Relaxed crystal structures

Ta5Pt2Ge (I4/mcm), relaxed in r2SCAN:
{"group": "I4/mcm", "cell": {"a": 10.253, "c": 5.134}, "sites": [["Ta", "4b", 0, 0.5, 0.25], ["Ta", "16k", 0.0773, 0.2187, 0], ["Ge", "4a", 0, 0, 0.25], ["Pt", "8h", 0.1644, 0.6644, 0]]}

Ta4WPt2Ge (I4/mcm), relaxed in r2SCAN:
{"group": "I4/mcm", "cell": {"a": 10.194, "c": 5.111}, "sites": [["W", "4b", 0, 0.5, 0.25], ["Ta", "16k", 0.0769, 0.2214, 0], ["Ge", "4a", 0, 0, 0.25], ["Pt", "8h", 0.1644, 0.6644, 0]]}

TaW6Ge (I4/mcm), relaxed in r2SCAN:
{"group": "I4/mcm", "cell": {"a": 10.121, "c": 5.043}, "sites": [["Ta", "4b", 0, 0.5, 0.25], ["W", "16k", 0.0618, 0.2286, 0], ["Ge", "4a", 0, 0, 0.25], ["W", "8h", 0.1837, 0.6837, 0]]}

TaW6Ge (P4/mmm), no spin, relaxed in r2SCAN:
{"group": "P4/mmm", "cell": {"a": 4.437, "c": 6.483}, "sites": [["Ta", "1a", 0, 0, 0], ["W", "1b", 0, 0, 0.5], ["W", "1d", 0.5, 0.5, 0.5], ["W", "4i", 0, 0.5, 0.2575], ["Ge", "1c", 0.5, 0.5, 0]]}

Ta4W3Ge (I4/mcm), relaxed in r2SCAN:
{"group": "I4/mcm", "cell": {"a": 10.334, "c": 5.073}, "sites": [["W", "4b", 0, 0.5, 0.25], ["Ta", "16k", 0.0679, 0.2295, 0], ["Ge", "4a", 0, 0, 0.25], ["W", "8h", 0.1774, 0.6774, 0]]}

Ta4WGe3 (I4/mcm), relaxed in r2SCAN:
{"group": "I4/mcm", "cell": {"a": 6.531, "c": 12.171}, "sites": [["W", "4c", 0, 0, 0], ["Ta", "16l", 0.162, 0.662, 0.1552], ["Ge", "4a", 0, 0, 0.25], ["Ge", "8h", 0.3632, 0.8632, 0]]}
